Relaxed surfaces of MgHf3N4 (Cmmm)

Miller indices refer to the conventional cell with roughly a = 9.0 Å, b = 6.3 Å, c = 3.2 Å. A slab's termination, or an adsorbate's site, needn't be the most stable one. Unless it was free, the lattice is the bulk crystal's, which may come from another functional.

A (100) slab with N2 beyond the crystal's formula (Hf18Mg6N26), relaxed in r2SCAN:
50
Lattice="3.1758 0 0 0 12.7169 0 0 0 28.4838" pbc="T T F"
N 0 9.538 7.496
N 0 6.628 7.608
Hf 1.588 7.934 7.594
Hf 1.588 11.141 7.594
N 0 12.447 7.608
Hf 0 0.197 9.567
Hf 0 6.161 9.567
N 1.588 7.866 9.712
Mg 0 9.538 9.725
N 1.588 11.209 9.712
Mg 0 3.179 9.807
N 1.588 1.619 9.866
N 1.588 4.739 9.866
Hf 1.588 7.933 11.945
N 0 9.538 11.891
Hf 1.588 11.142 11.945
N 0 0.011 11.966
N 0 6.347 11.966
Hf 1.588 1.601 12.062
N 0 3.179 12.059
Hf 1.588 4.757 12.062
Mg 0 0 14.242
Mg 0 6.358 14.242
N 1.588 7.951 14.184
Hf 0 9.538 14.162
N 1.588 11.125 14.184
N 1.588 1.592 14.3
Hf 0 3.179 14.322
N 1.588 4.766 14.3
Hf 1.588 7.96 16.422
N 0 9.538 16.424
Hf 1.588 11.115 16.422
Hf 1.588 1.575 16.538
Hf 1.588 4.784 16.538
N 0 6.37 16.518
N 0 12.705 16.518
N 0 3.179 16.593
N 1.588 7.978 18.618
N 1.588 11.097 18.618
Mg 0 9.538 18.677
N 1.588 1.508 18.772
Mg 0 3.179 18.759
N 1.588 4.851 18.772
Hf 0 6.556 18.917
Hf 0 12.519 18.917
N 0 0.27 20.876
Hf 1.588 1.576 20.889
Hf 1.588 4.783 20.889
N 0 6.089 20.876
N 0 3.179 20.988

A (100) slab with HfMgN2 beyond the crystal's formula (Hf7Mg3N10), relaxed in r2SCAN:
20
Lattice="3.1758 0 0 0 6.3584 0 0 0 23.9692" pbc="T T F"
Mg 0 0 7.49
N 1.588 1.663 7.516
N 1.588 4.696 7.516
Hf 0 3.179 7.567
N 0 0 9.683
N 0 3.179 9.659
Hf 1.588 1.525 9.793
Hf 1.588 4.834 9.793
Hf 0 0 11.985
N 1.588 1.627 11.985
Mg 0 3.179 11.985
N 1.588 4.731 11.985
Hf 1.588 1.525 14.177
Hf 1.588 4.834 14.177
N 0 0 14.286
N 0 3.179 14.31
Hf 0 3.179 16.402
Mg 0 0 16.479
N 1.588 1.663 16.454
N 1.588 4.696 16.454

A (100) slab with Hf2N2 beyond the crystal's formula (Hf8Mg2N10), relaxed in r2SCAN:
20
Lattice="3.1758 0 0 0 6.3584 0 0 0 23.9992" pbc="T T F"
N 0 0 7.44
N 0 3.179 7.503
Hf 1.588 1.581 7.647
Hf 1.588 4.778 7.647
Hf 0 0 9.755
N 1.588 1.603 9.754
Mg 0 3.179 9.783
N 1.588 4.755 9.754
N 0 0 12.031
Hf 1.588 1.59 12
N 0 3.179 11.968
Hf 1.588 4.769 12
Mg 0 0 14.216
N 1.588 1.576 14.245
Hf 0 3.179 14.244
N 1.588 4.782 14.245
Hf 1.588 1.598 16.352
Hf 1.588 4.76 16.352
N 0 0 16.496
N 0 3.179 16.56

A (100) slab with HfMg beyond the crystal's formula (Hf16Mg6N20), relaxed in r2SCAN:
42
Lattice="3.1758 0 0 0 12.7169 0 0 0 28.4538" pbc="T T F"
Mg 0 12.71 7.575
N 0 6.358 9.697
N 0 0 9.763
Hf 1.588 1.663 9.756
N 0 3.222 9.765
N 0 9.499 9.769
Hf 1.588 11.051 9.766
Hf 1.588 4.794 9.889
Hf 1.588 7.929 9.898
Hf 0 0.005 11.931
N 1.588 1.559 11.948
Mg 0 3.162 11.999
N 1.588 4.765 11.988
Hf 0 6.364 12.011
N 1.588 7.966 12.005
Mg 0 9.556 12.006
N 1.588 11.149 11.967
Hf 1.588 1.595 14.242
N 0 3.176 14.171
Hf 1.588 4.769 14.227
Hf 1.588 7.942 14.211
N 0 9.544 14.216
Hf 1.588 11.127 14.227
N 0 12.711 14.238
N 0 6.361 14.283
N 1.588 1.572 16.449
Hf 0 3.174 16.442
Mg 0 12.698 16.448
N 1.588 4.773 16.466
Mg 0 6.375 16.455
N 1.588 7.978 16.506
Hf 0 9.533 16.523
N 1.588 11.106 16.487
Hf 1.588 1.608 18.556
Hf 1.588 4.744 18.565
N 0 0.039 18.684
N 0 6.316 18.688
Hf 1.588 7.875 18.698
N 0 9.538 18.69
Hf 1.588 11.203 18.688
N 0 3.18 18.756
Mg 0 9.545 20.879
